Relaxed structures: P6/mmm ZrB2(0001) on P63mc GaN(0001)A

4 cells of ZrB2(0001) on 4 of GaN(0001)A, with [2-1-10] along [11-20]; the film is strained by +0.6% and +0.6% in the plane and −0.1% along its normal. The learned potential PET-MAD placed the film on the substrate, for up to three pairs of terminations. DFT then relaxed up to 6 Å on each side of the interface, with the rest of the substrate held and the rest of the film rigid, and the same atoms of each slab alone.

The interface (32 B, 36 Ga, 36 N and 16 Zr atoms), relaxed in r2SCAN+rVV10:
120
Lattice="6.3647 0 0 -3.1824 5.512 0 0 0 50.4" pbc="T T F"
N 1.593 0.886 7.137
N -0.026 3.689 7.139
N 3.21 3.69 7.137
Ga 0.217 1.96 7.744
Ga 2.969 1.961 7.743
Ga 1.592 4.343 7.744
Ga -1.589 4.594 7.681
N -0.011 1.831 9.677
N 3.195 1.831 9.676
N -1.59 4.594 9.7
N 1.592 4.606 9.676
Ga 1.593 0.893 10.312
Ga 4.774 0.918 10.31
Ga -0.022 3.688 10.311
Ga 3.207 3.688 10.311
N 1.591 0.919 12.26
N 4.774 0.919 12.26
N 0 3.675 12.26
N 3.182 3.675 12.26
Ga 0 1.837 12.899
Ga 3.182 1.837 12.899
Ga -1.591 4.593 12.899
Ga 1.591 4.593 12.899
N 0 1.837 14.851
N 3.182 1.837 14.851
N -1.591 4.593 14.851
N 1.591 4.593 14.851
Ga 1.591 0.919 15.49
Ga 4.774 0.919 15.49
Ga 0 3.675 15.49
Ga 3.182 3.675 15.49
N 1.591 0.919 17.443
N 4.774 0.919 17.443
N 0 3.675 17.443
N 3.182 3.675 17.443
Ga 0 1.837 18.082
Ga 3.182 1.837 18.082
Ga -1.591 4.593 18.082
Ga 1.591 4.593 18.082
N 0 1.837 20.034
N 3.182 1.837 20.034
N -1.591 4.593 20.034
N 1.591 4.593 20.034
Ga 1.591 0.919 20.673
Ga 4.774 0.919 20.673
Ga 0 3.675 20.673
Ga 3.182 3.675 20.673
N 1.591 0.919 22.625
N 4.774 0.919 22.625
N 0 3.675 22.625
N 3.182 3.675 22.625
Ga 0 1.837 23.264
Ga 3.182 1.837 23.264
Ga -1.591 4.593 23.264
Ga 1.591 4.593 23.264
N -0.001 1.837 25.238
N 3.181 1.846 25.209
N -1.601 4.588 25.209
N 1.598 4.588 25.209
Ga 1.613 0.904 25.839
Ga 4.749 0.905 25.838
Ga -0.001 3.701 25.839
Ga 3.181 3.674 25.882
N 1.624 0.898 27.784
N 4.738 0.898 27.783
N -0.002 3.712 27.783
N 3.18 3.674 27.845
Ga -0.002 1.836 28.19
Ga 3.181 1.832 28.557
Ga -1.589 4.594 28.557
Ga 1.584 4.595 28.557
N -0.003 1.836 30.076
Zr 1.578 0.922 31.055
Zr 4.779 0.924 31.057
Zr -0.005 3.662 31.057
Zr 3.177 3.674 31.106
B 3.176 0 32.806
B 6.359 0.006 32.803
B 3.175 1.839 32.815
B 1.58 2.752 32.803
B 4.773 2.752 32.801
B -1.599 4.593 32.815
B 1.586 4.592 32.812
B -0.006 1.837 32.883
Zr 1.586 0.918 34.606
Zr 4.765 0.917 34.607
Zr -0.006 3.677 34.607
Zr 3.176 3.675 34.575
B 3.176 0 36.355
B 6.358 0 36.355
B -0.007 1.837 36.355
B 3.176 1.837 36.355
B 1.584 2.756 36.355
B 4.767 2.756 36.355
B -1.598 4.593 36.355
B 1.584 4.593 36.355
Zr 1.584 0.919 38.127
Zr 4.767 0.919 38.127
Zr -0.007 3.675 38.127
Zr 3.176 3.675 38.127
B -0.007 1.837 39.885
B 3.176 1.837 39.885
B 1.585 2.755 39.884
B 4.767 2.755 39.884
B -1.598 4.593 39.885
B 1.585 4.593 39.885
B -0.007 5.511 39.884
B 3.176 5.511 39.884
Zr 1.584 0.917 41.669
Zr 4.766 0.917 41.669
Zr -0.007 3.673 41.669
Zr 3.175 3.673 41.669
B -0.007 1.835 43.291
B 3.175 1.835 43.291
B 1.587 2.754 43.292
B 4.769 2.754 43.292
B -1.598 4.591 43.291
B 1.584 4.591 43.291
B -0.004 5.51 43.292
B 3.178 5.51 43.292

The strained slab of P6/mmm ZrB2(0001) alone (32 B and 16 Zr atoms), relaxed in r2SCAN+rVV10:
48
Lattice="6.3647 0 0 -3.1824 5.512 0 0 0 25.6" pbc="T T F"
Zr 1.584 0.917 6.733
Zr 4.767 0.917 6.733
Zr -0.007 3.673 6.733
Zr 3.176 3.673 6.733
B -0.007 1.836 8.42
B 3.176 1.836 8.42
B 1.584 2.755 8.42
B 4.767 2.755 8.42
B -1.598 4.592 8.42
B 1.585 4.592 8.42
B -0.007 5.511 8.42
B 3.175 5.511 8.42
Zr 1.584 0.917 10.193
Zr 4.767 0.917 10.193
Zr -0.007 3.673 10.193
Zr 3.176 3.673 10.193
B -0.007 1.836 11.959
B 3.175 1.836 11.959
B 1.584 2.755 11.959
B 4.767 2.755 11.959
B -1.598 4.592 11.959
B 1.584 4.592 11.959
B -0.007 5.511 11.959
B 3.175 5.511 11.959
Zr 1.584 0.917 13.73
Zr 4.767 0.917 13.73
Zr -0.007 3.673 13.73
Zr 3.176 3.673 13.73
B -0.007 1.835 15.488
B 3.176 1.835 15.488
B 1.584 2.753 15.488
B 4.767 2.753 15.488
B -1.598 4.591 15.488
B 1.584 4.591 15.488
B -0.007 5.51 15.488
B 3.175 5.51 15.488
Zr 1.584 0.915 17.273
Zr 4.766 0.915 17.273
Zr -0.007 3.671 17.273
Zr 3.175 3.671 17.273
B -0.007 1.834 18.895
B 3.175 1.834 18.895
B 1.587 2.753 18.895
B 4.769 2.753 18.895
B -1.598 4.59 18.895
B 1.584 4.59 18.895
B -0.005 5.509 18.895
B 3.178 5.509 18.895

The interface (32 B, 36 Ga, 36 N and 16 Zr atoms), relaxed in r2SCAN+rVV10:
120
Lattice="6.3647 0 0 -3.1824 5.512 0 0 0 50.4" pbc="T T F"
N 1.593 0.886 7.253
N -0.026 3.689 7.255
N 3.21 3.69 7.253
Ga -1.589 4.594 7.798
Ga 0.217 1.96 7.861
Ga 2.969 1.961 7.859
Ga 1.592 4.343 7.86
N -0.011 1.831 9.794
N 3.195 1.831 9.793
N -1.59 4.594 9.817
N 1.592 4.606 9.793
Ga 1.593 0.893 10.428
Ga 4.774 0.918 10.426
Ga -0.022 3.688 10.427
Ga 3.207 3.688 10.428
N 1.591 0.919 12.376
N 4.774 0.919 12.376
N 0 3.675 12.376
N 3.182 3.675 12.376
Ga 0 1.837 13.016
Ga 3.182 1.837 13.016
Ga -1.591 4.593 13.016
Ga 1.591 4.593 13.016
N 0 1.837 14.968
N 3.182 1.837 14.968
N -1.591 4.593 14.968
N 1.591 4.593 14.968
Ga 1.591 0.919 15.607
Ga 4.774 0.919 15.607
Ga 0 3.675 15.607
Ga 3.182 3.675 15.607
N 1.591 0.919 17.559
N 4.774 0.919 17.559
N 0 3.675 17.559
N 3.182 3.675 17.559
Ga 0 1.837 18.198
Ga 3.182 1.837 18.198
Ga -1.591 4.593 18.198
Ga 1.591 4.593 18.198
N 0 1.837 20.151
N 3.182 1.837 20.151
N -1.591 4.593 20.151
N 1.591 4.593 20.151
Ga 1.591 0.919 20.79
Ga 4.774 0.919 20.79
Ga 0 3.675 20.79
Ga 3.182 3.675 20.79
N 1.591 0.919 22.742
N 4.774 0.919 22.742
N 0 3.675 22.742
N 3.182 3.675 22.742
Ga 0 1.837 23.381
Ga 3.182 1.837 23.381
Ga -1.591 4.593 23.381
Ga 1.591 4.593 23.381
N -0.002 1.836 25.35
N 3.184 1.838 25.329
N -1.611 4.582 25.317
N 1.593 4.595 25.329
Ga 1.609 0.896 25.944
Ga -0.01 3.701 25.945
Ga 4.758 0.91 25.971
Ga 3.171 3.668 25.993
N 1.621 0.876 27.882
N 4.767 0.915 27.948
N -0.022 3.722 27.882
N 3.154 3.659 27.945
Ga 0.032 1.856 28.31
Ga 3.17 1.82 28.632
Ga -1.619 4.577 28.647
Ga 1.569 4.592 28.632
N 0.401 2.067 30.189
B 1.526 2.713 30.754
B 2.954 1.64 30.852
B -1.9 4.409 30.866
B 1.31 4.489 30.853
B -0.309 5.327 30.897
B -0.583 1.492 30.978
B 4.37 2.602 31.01
B 2.853 5.228 31.01
Zr 1.28 0.714 32.645
Zr -0.327 3.498 32.644
Zr 4.453 0.728 32.674
Zr 2.851 3.477 32.691
B -0.32 1.647 34.429
B 2.853 1.646 34.425
B 1.262 2.558 34.426
B 4.458 2.563 34.43
B -1.912 4.402 34.415
B 1.266 4.395 34.423
B -0.329 5.316 34.427
B 2.864 5.324 34.43
Zr 1.268 0.725 36.183
Zr 4.45 0.725 36.183
Zr -0.323 3.481 36.183
Zr 2.859 3.481 36.183
B -0.323 1.644 37.955
B 2.859 1.644 37.955
B 1.268 2.562 37.955
B 4.45 2.562 37.955
B -1.915 4.4 37.955
B 1.268 4.4 37.955
B -0.323 5.319 37.955
B 2.859 5.319 37.955
Zr 1.266 0.724 39.703
Zr 4.449 0.724 39.703
Zr -0.325 3.48 39.703
Zr 2.857 3.48 39.703
B -0.325 1.642 41.511
B 2.858 1.642 41.511
B 1.266 2.56 41.511
B 4.448 2.56 41.511
B -1.916 4.398 41.511
B 1.266 4.398 41.511
B -0.325 5.316 41.511
B 2.857 5.316 41.511
Zr 1.265 0.726 43.209
Zr 4.447 0.726 43.209
Zr -0.326 3.482 43.209
Zr 2.856 3.482 43.209

The strained slab of P6/mmm ZrB2(0001) alone (32 B and 16 Zr atoms), relaxed in r2SCAN+rVV10:
48
Lattice="6.3647 0 0 -3.1824 5.512 0 0 0 25.6" pbc="T T F"
B -0.338 1.633 6.661
B 2.844 1.633 6.661
B 1.248 2.555 6.662
B 4.431 2.555 6.662
B -1.929 4.389 6.661
B 1.252 4.388 6.662
B -0.343 5.311 6.662
B 2.839 5.311 6.662
Zr 1.25 0.716 8.301
Zr 4.433 0.716 8.3
Zr -0.341 3.472 8.301
Zr 2.842 3.472 8.3
B -0.34 1.635 10.1
B 2.842 1.635 10.1
B 1.25 2.554 10.1
B 4.432 2.554 10.1
B -1.932 4.391 10.1
B 1.251 4.391 10.1
B -0.341 5.31 10.1
B 2.841 5.31 10.1
Zr 1.25 0.717 11.87
Zr 4.433 0.717 11.87
Zr -0.341 3.473 11.87
Zr 2.842 3.473 11.87
B -0.341 1.635 13.642
B 2.842 1.635 13.642
B 1.25 2.554 13.642
B 4.433 2.554 13.642
B -1.932 4.391 13.642
B 1.25 4.391 13.642
B -0.341 5.31 13.642
B 2.842 5.31 13.642
Zr 1.249 0.716 15.391
Zr 4.431 0.716 15.391
Zr -0.342 3.472 15.391
Zr 2.84 3.472 15.391
B -0.342 1.633 17.198
B 2.84 1.633 17.198
B 1.248 2.551 17.198
B 4.431 2.551 17.198
B -1.934 4.389 17.198
B 1.249 4.389 17.198
B -0.343 5.307 17.198
B 2.84 5.307 17.198
Zr 1.248 0.717 18.896
Zr 4.43 0.717 18.896
Zr -0.344 3.473 18.896
Zr 2.839 3.473 18.896
